Relaxed surfaces of AlInAs2 (Pna21)

Miller indices refer to the conventional cell with roughly a = 7.2 Å, b = 8.3 Å, c = 6.8 Å. A slab's termination, or an adsorbate's site, needn't be the most stable one. Unless it was free, the lattice is the bulk crystal's, which may come from another functional.

A (010) slab (8 Al, 16 As and 8 In atoms), relaxed in r2SCAN+rVV10:
32
Lattice="6.8081 0 0 0 7.1509 0 0 0 29.0277" pbc="T T F"
As 2.698 4.123 6.959
As 5.867 6.786 7.142
In 0.265 4.571 7.72
Al 3.628 6.182 7.768
As 2.404 0.525 9.233
In 3.367 2.989 9.248
Al 6.722 0.537 9.254
As 6.008 2.891 9.446
As 5.998 6.476 11.283
Al 6.76 4.139 11.432
In 3.356 6.54 11.44
As 2.417 4.077 11.48
In 6.762 0.615 13.447
As 5.811 3.064 13.403
Al 3.356 3.012 13.468
As 2.588 0.687 13.593
As 2.588 4.263 15.435
In 6.762 4.191 15.581
Al 3.356 6.587 15.559
As 5.811 6.64 15.625
As 2.417 0.502 17.548
Al 6.76 0.564 17.595
In 3.356 2.965 17.588
As 5.998 2.901 17.744
As 6.008 6.466 19.582
As 2.404 4.1 19.795
Al 6.722 4.112 19.774
In 3.367 6.564 19.779
In 0.265 0.995 21.308
Al 3.628 2.606 21.26
As 5.867 3.21 21.886
As 2.698 0.548 22.069

A (010) slab (8 Al, 16 As and 8 In atoms), relaxed in r2SCAN+rVV10:
32
Lattice="6.8081 0 0 0 7.1509 0 0 0 29.021" pbc="T T F"
As 5.871 3.2 6.967
As 2.7 0.542 7.124
In 0.231 1.024 7.718
Al 3.672 2.647 7.761
As 2.591 4.265 9.22
Al 3.346 6.622 9.234
In 6.737 4.172 9.265
As 5.815 6.633 9.45
As 2.411 0.501 11.272
Al 6.759 0.565 11.444
In 3.353 2.961 11.416
As 5.998 2.904 11.489
As 5.996 6.47 13.403
Al 6.756 4.142 13.46
In 3.36 6.537 13.453
As 2.403 4.092 13.582
As 5.807 3.059 15.439
In 6.764 0.613 15.568
As 2.592 0.681 15.618
Al 3.352 3.009 15.561
As 2.594 4.247 17.532
In 6.757 4.19 17.605
Al 3.355 6.585 17.577
As 5.815 6.65 17.749
As 2.411 0.518 19.571
Al 6.75 0.529 19.787
As 5.995 2.886 19.8
In 3.333 2.979 19.756
Al 0.268 4.504 21.26
In 3.635 6.127 21.303
As 6.104 6.609 21.897
As 2.467 3.951 22.054

A (100) slab (8 Al, 16 As and 8 In atoms), relaxed in r2SCAN+rVV10:
32
Lattice="6.8081 0 0 0 8.2792 0 0 0 26.4213" pbc="T T F"
As 6.174 7.156 6.929
As 5.934 3.204 7.047
In 3.771 7.218 7.742
Al 3.727 3.138 7.856
As 2.376 5.086 8.333
Al 6.661 5.178 8.315
In 6.671 1.041 8.363
As 2.555 1.126 8.543
As 5.997 5.266 10.708
In 3.355 5.165 10.84
As 5.807 0.942 10.881
Al 3.35 1.035 10.889
As 2.384 7.338 11.949
In 6.739 3.11 12.02
Al 6.732 7.239 11.964
As 2.569 3.003 12.121
As 5.973 7.143 14.3
In 3.335 7.25 14.401
Al 3.328 3.1 14.458
As 5.789 3.198 14.473
As 2.403 5.082 15.54
Al 6.754 5.175 15.532
In 6.759 1.026 15.581
As 2.593 1.126 15.713
As 5.959 5.265 17.879
As 5.78 0.946 18.088
Al 3.256 1.038 18.107
In 3.267 5.181 18.058
Al 0.323 7.277 18.565
In 0.367 3.078 18.679
As 2.53 7.343 19.374
As 2.77 3.016 19.492

A (110) slab (8 Al, 16 As and 8 In atoms), relaxed in r2SCAN+rVV10 with the first 12 atoms held:
32
Lattice="6.8081 0 0 0 10.9399 0 0 0 24.2521" pbc="T T F"
As 6.041 1.957 10.187
In 3.406 1.912 10.301
In 0.002 8.193 11.241
As 2.637 8.313 11.213
In 3.406 5.829 11.643
As 6.041 5.71 11.67
In 0.002 1.171 12.582
As 2.637 1.126 12.696
Al 3.4 9.762 13.036
As 5.855 9.727 13.149
As 2.451 4.921 13.918
Al 6.804 5.038 13.9
As 2.775 7.558 7.085
As 5.921 4.868 7.558
In 0.322 7.141 7.742
Al 3.702 5.602 8.101
As 2.606 0.389 8.297
Al 3.323 9.083 8.946
As 5.845 9.113 8.915
Al 0.373 0.181 9.015
As 2.45 4.301 9.714
Al 6.768 4.288 9.779
As 5.861 2.829 14.4
Al 3.381 2.696 14.458
In 3.772 6.743 15.224
As 2.437 8.977 15.177
Al 6.736 8.838 15.299
As 6.226 6.489 15.815
In 0.342 1.456 16.239
In 3.776 10.8 16.529
As 2.749 2.222 16.783
As 6.172 10.229 17.268

A (120) slab (12 Al, 24 As and 12 In atoms), relaxed in r2SCAN+rVV10:
48
Lattice="6.8081 0 0 0 16.5254 0 0 0 22.9539" pbc="T T F"
As 2.515 16.501 6.888
As 2.736 4.268 6.987
As 2.511 12.246 7.063
As 2.743 8.276 7.167
In 0.348 4.131 7.839
Al 0.359 16.475 7.838
In 0.304 8.302 7.858
Al 0.3 12.384 7.859
In 3.254 2.051 8.335
Al 3.259 6.216 8.404
Al 3.241 10.336 8.413
As 5.759 10.456 8.434
In 3.23 14.425 8.353
As 5.943 14.447 8.362
As 5.942 1.925 8.563
As 5.761 6.201 8.636
As 2.371 6.157 10.717
As 2.557 10.438 10.796
As 2.381 1.931 10.86
Al 6.725 2.03 10.92
Al 6.715 6.151 10.924
In 6.719 10.334 10.945
As 2.57 14.475 10.948
In 6.73 14.485 10.94
Al 3.321 0.011 12.034
In 3.326 4.082 12.014
As 5.974 4.091 12.006
In 3.315 8.232 12.009
Al 3.311 12.415 12.03
As 5.785 0.11 12.094
As 5.961 8.128 12.158
As 5.775 12.409 12.237
As 2.357 12.365 14.318
As 2.538 0.116 14.391
As 2.355 8.111 14.519
Al 6.646 8.231 14.54
As 2.539 4.119 14.592
In 6.634 4.141 14.6
Al 6.663 12.351 14.55
In 6.658 16.516 14.619
Al 3.763 2.091 15.116
Al 3.704 6.183 15.095
In 3.708 10.264 15.095
In 3.752 14.435 15.115
As 6.147 10.29 15.786
As 5.915 6.32 15.891
As 6.14 14.298 15.967
As 5.919 2.065 16.066

A (210) slab (16 Al, 32 As and 16 In atoms), relaxed in r2SCAN+rVV10 with the first 24 atoms held:
64
Lattice="6.8081 0 0 0 18.0365 0 0 0 26.877" pbc="T T F"
As 6.041 13.378 11.216
In 3.406 13.501 11.226
In 0.002 15.876 11.552
As 2.637 15.999 11.561
As 6.041 2.643 11.958
In 3.406 2.566 12.053
As 2.451 5.01 12.227
Al 6.804 4.943 12.325
Al 3.4 9.708 12.918
As 5.855 9.825 12.936
As 2.451 11.951 13.124
Al 6.804 12.069 13.142
Al 3.4 16.834 13.735
As 5.855 16.766 13.833
In 0.002 1.174 14.006
As 2.637 1.097 14.102
As 6.041 5.778 14.499
In 3.406 5.9 14.508
In 0.002 8.276 14.834
As 2.637 8.398 14.843
As 6.041 13.079 15.241
In 3.406 13.002 15.336
As 2.451 15.446 15.51
Al 6.804 15.378 15.607
As 5.915 13.768 7.053
As 2.736 16.452 7.35
As 6.155 2.833 7.73
Al 3.693 14.295 7.759
In 0.267 15.907 7.894
As 2.746 5.725 8.098
In 3.728 3.347 8.446
As 6.184 10.128 8.433
In 0.327 5.031 8.686
As 2.407 12.585 8.906
Al 6.695 12.466 8.992
In 3.767 10.374 9.2
Al 3.387 17.27 9.567
As 5.859 17.437 9.635
As 2.459 1.504 9.82
Al 6.792 1.674 9.798
Al 3.395 6.355 10.379
As 5.87 6.371 10.549
In 6.792 8.867 10.647
As 2.63 8.67 10.819
As 5.847 2.248 16.227
Al 3.377 2.019 16.279
As 2.459 4.315 16.419
Al 6.797 4.511 16.491
Al 3.363 9.19 17.08
As 5.849 9.179 17.136
As 2.632 11.529 17.389
In 6.783 11.645 17.361
In 0.37 0.539 17.661
As 5.999 16.237 17.784
In 3.308 16.405 17.848
In 3.669 5.825 18.179
Al 0.273 7.473 18.325
As 2.79 0.898 18.373
As 6.145 5.303 18.719
As 2.511 7.973 19.026
Al 3.656 13.026 19.005
Al 0.278 14.55 19.16
As 5.91 12.54 19.686
As 2.521 14.923 19.906

A (320) slab (20 Al, 40 As and 20 In atoms), relaxed in r2SCAN+rVV10:
80
Lattice="6.8081 0 0 0 28.661 0 0 0 22.8509" pbc="T T F"
As 2.435 28.214 6.945
As 2.433 6.552 7.043
As 6.071 25.582 6.96
As 5.833 4.17 7.086
As 6.088 18.239 7.072
As 2.683 21.172 7.104
As 5.846 11.141 7.197
As 2.677 13.836 7.204
In 3.667 18.852 7.725
In 3.628 26.038 7.685
Al 0.237 27.638 7.723
Al 3.579 4.599 7.803
Al 0.178 6.154 7.772
In 0.206 13.364 7.8
In 0.268 20.533 7.755
Al 3.615 11.729 7.85
In 3.296 0.528 9.244
As 5.966 7.798 9.242
As 2.374 10.157 9.208
As 5.962 0.47 9.317
In 6.705 3.017 9.295
In 3.308 7.682 9.268
Al 6.695 10.159 9.274
Al 3.318 14.893 9.322
As 2.39 17.177 9.296
Al 6.723 17.35 9.271
Al 3.316 22.065 9.301
In 6.733 24.545 9.304
As 2.557 3.071 9.388
As 5.791 15.069 9.367
As 5.793 22.076 9.442
As 2.573 24.413 9.467
As 5.979 18.547 11.308
As 2.392 20.963 11.308
As 5.979 11.193 11.404
In 3.324 11.308 11.396
As 2.575 13.862 11.447
In 3.323 18.486 11.392
Al 6.726 20.903 11.389
As 2.39 27.934 11.397
Al 6.727 28.058 11.398
As 5.796 4.091 11.543
Al 3.322 4.151 11.462
As 2.575 6.507 11.543
In 6.727 6.568 11.458
In 6.728 13.747 11.455
Al 3.323 25.658 11.453
As 5.794 25.782 11.454
As 5.977 0.641 13.384
As 2.389 2.978 13.409
In 3.329 0.509 13.547
Al 6.72 2.99 13.549
As 2.387 9.985 13.484
Al 6.722 10.161 13.529
As 5.961 21.983 13.463
As 2.558 24.585 13.534
Al 3.319 7.705 13.58
As 5.794 7.878 13.555
Al 3.291 14.896 13.577
As 5.778 14.897 13.643
As 2.562 17.256 13.609
In 6.712 17.373 13.583
In 3.301 22.037 13.556
In 6.7 24.526 13.607
Al 0.211 13.325 15.001
Al 0.175 20.455 15.048
In 3.672 4.522 15.096
In 0.263 6.203 15.126
In 3.61 11.69 15.051
Al 3.582 18.9 15.079
Al 3.641 26.077 15.128
In 0.224 27.677 15.166
As 6.081 11.218 15.647
As 6.087 3.883 15.747
As 2.442 13.914 15.654
As 2.684 6.815 15.779
As 5.837 18.502 15.808
As 2.429 20.884 15.765
As 5.839 25.502 15.906
As 2.667 28.133 15.89

A (210) slab (32 Al, 64 As and 32 In atoms), relaxed in r2SCAN+rVV10:
128
Lattice="6.8081 0 0 0 36.0731 0 0 0 27.6942" pbc="T T F"
As 5.865 32.495 6.968
As 2.448 34.868 7.192
Al 3.624 32.862 7.73
As 5.871 3.362 7.833
As 5.854 21.381 7.853
Al 0.194 34.387 7.88
As 2.7 6.031 8.143
As 2.671 24.054 8.156
As 6.113 10.442 8.531
As 6.124 28.478 8.482
Al 3.639 3.865 8.555
Al 3.633 21.898 8.571
In 0.23 5.501 8.697
In 0.198 23.52 8.708
As 2.703 13.327 8.901
In 6.662 31.003 9.01
As 2.539 31.187 9.125
As 6.12 17.728 9.217
In 3.717 28.848 9.235
In 3.69 10.952 9.266
In 0.286 12.632 9.507
In 3.329 35.783 9.504
As 5.985 35.873 9.509
As 2.35 20.19 9.724
Al 6.725 2.139 9.772
As 2.401 2.168 9.756
Al 6.641 20.065 9.776
In 3.713 17.981 10.022
Al 3.351 6.85 10.358
Al 3.331 24.877 10.363
As 5.8 25.064 10.443
As 5.822 7.003 10.461
As 2.421 9.112 10.645
Al 6.756 9.276 10.592
Al 6.726 27.355 10.567
As 2.385 27.134 10.669
Al 3.354 13.962 11.177
Al 3.331 32.05 11.313
As 5.795 31.96 11.349
As 5.825 13.973 11.372
In 6.749 16.466 11.422
As 2.581 16.268 11.643
As 2.573 34.359 11.63
In 6.738 34.406 11.586
As 5.994 2.946 11.996
As 5.973 20.972 11.997
In 3.349 3.047 12.081
In 3.325 21.114 12.06
As 2.596 5.572 12.34
In 6.759 5.452 12.401
In 6.723 23.487 12.367
As 2.562 23.62 12.353
As 5.999 10.255 12.743
As 5.972 28.287 12.735
In 3.353 10.144 12.904
In 3.335 28.181 12.915
As 2.409 12.614 13.017
As 2.373 30.634 13.058
Al 6.719 30.589 13.146
Al 6.75 12.566 13.169
As 5.805 17.421 13.708
Al 3.317 35.339 13.749
Al 3.349 17.278 13.758
As 5.779 35.489 13.774
Al 6.753 1.663 13.936
As 2.375 19.525 13.92
Al 6.721 19.675 13.945
As 2.401 1.521 13.986
Al 3.346 6.376 14.525
Al 3.315 24.425 14.548
As 5.777 24.381 14.636
As 5.813 6.327 14.678
In 6.757 8.797 14.79
In 6.739 26.833 14.779
As 2.595 8.686 14.951
As 2.568 26.727 14.959
In 3.355 13.489 15.293
As 5.966 31.394 15.341
In 3.318 31.528 15.327
As 6 13.37 15.354
In 6.753 15.894 15.613
In 6.729 33.9 15.634
As 2.59 15.995 15.698
As 2.569 34.042 15.697
As 5.985 2.673 16.051
In 3.334 20.608 16.108
As 5.977 20.656 16.064
In 3.345 2.475 16.272
As 2.421 4.968 16.322
As 2.391 23.055 16.345
Al 6.735 22.964 16.381
Al 6.758 4.979 16.518
As 5.825 9.829 17.049
As 5.789 27.88 17.025
Al 3.352 9.665 17.102
Al 3.322 27.66 17.127
As 2.418 11.938 17.233
Al 6.755 12.091 17.336
As 2.396 29.95 17.251
Al 6.735 30.138 17.331
In 0.309 0.96 17.672
Al 3.321 16.802 17.922
As 5.805 16.774 17.938
Al 3.237 34.95 17.918
As 5.754 34.824 17.97
In 3.691 6.309 18.187
As 2.581 19.142 18.185
In 6.733 19.232 18.19
In 0.286 7.989 18.428
As 2.716 1.213 18.477
In 0.313 26.166 18.459
As 5.943 23.827 18.57
In 3.258 24.011 18.684
As 6.107 5.614 18.793
In 3.634 13.441 18.997
In 3.602 31.494 18.986
Al 0.235 15.077 19.139
Al 0.229 33.116 19.123
As 2.709 8.499 19.163
As 2.72 26.536 19.212
As 6.075 30.961 19.538
As 6.104 12.91 19.551
Al 3.598 20.627 19.814
As 2.45 33.633 19.842
As 2.467 15.579 19.861
Al 0.22 22.152 19.964
As 5.852 20.146 20.503
As 2.461 22.519 20.726

A (110) slab (16 Al, 32 As and 16 In atoms), relaxed in r2SCAN+rVV10:
64
Lattice="6.8081 0 0 0 21.8798 0 0 0 25.6211" pbc="T T F"
As 2.694 19.384 6.97
As 6.078 16.493 7.462
In 0.297 18.851 7.74
In 3.663 17.224 8.022
As 2.735 1.231 8.396
As 2.67 12.154 8.398
As 5.84 9.513 8.918
Al 3.26 20.778 8.929
In 0.301 1.007 9.063
In 0.201 11.811 9.087
As 5.764 20.661 9.112
Al 3.604 10.21 9.444
As 2.484 4.96 9.544
Al 6.728 15.981 9.77
As 2.393 15.847 9.865
Al 3.225 2.733 10.277
As 5.747 2.853 10.308
Al 3.321 13.601 10.265
As 5.791 13.773 10.319
Al 0.282 4.863 10.406
As 2.377 8.91 11.077
Al 6.694 8.939 11.139
As 2.375 19.915 11.078
Al 6.717 19.873 11.26
In 3.328 6.454 11.508
As 5.961 17.552 11.532
As 5.983 6.625 11.625
In 3.313 17.526 11.7
As 2.552 12.981 12.541
In 6.725 1.945 12.633
As 2.57 2.081 12.578
In 6.708 12.861 12.641
As 5.974 10.35 13.043
In 3.321 10.486 12.988
In 3.304 21.45 12.98
As 5.956 21.33 13.08
In 6.717 16.785 13.921
As 2.579 5.806 13.997
In 6.732 5.978 14.113
As 2.557 16.759 14.09
Al 3.313 14.438 14.361
Al 3.29 3.492 14.482
As 5.781 3.522 14.544
As 5.779 14.396 14.543
Al 3.686 7.568 15.215
As 2.343 9.578 15.314
Al 6.629 9.698 15.344
As 2.387 20.538 15.302
Al 6.725 20.71 15.357
As 5.797 18.464 15.756
Al 3.324 18.33 15.851
As 5.888 7.472 16.077
Al 0.2 2.221 16.177
In 3.605 0.62 16.534
As 2.36 13.65 16.509
In 3.705 11.425 16.558
As 2.436 2.918 16.703
Al 6.664 13.533 16.692
As 6.074 0.277 17.223
As 6.139 11.2 17.225
In 0.259 17.087 17.599
In 3.701 15.46 17.881
As 2.674 17.818 18.159
As 6.098 14.927 18.651
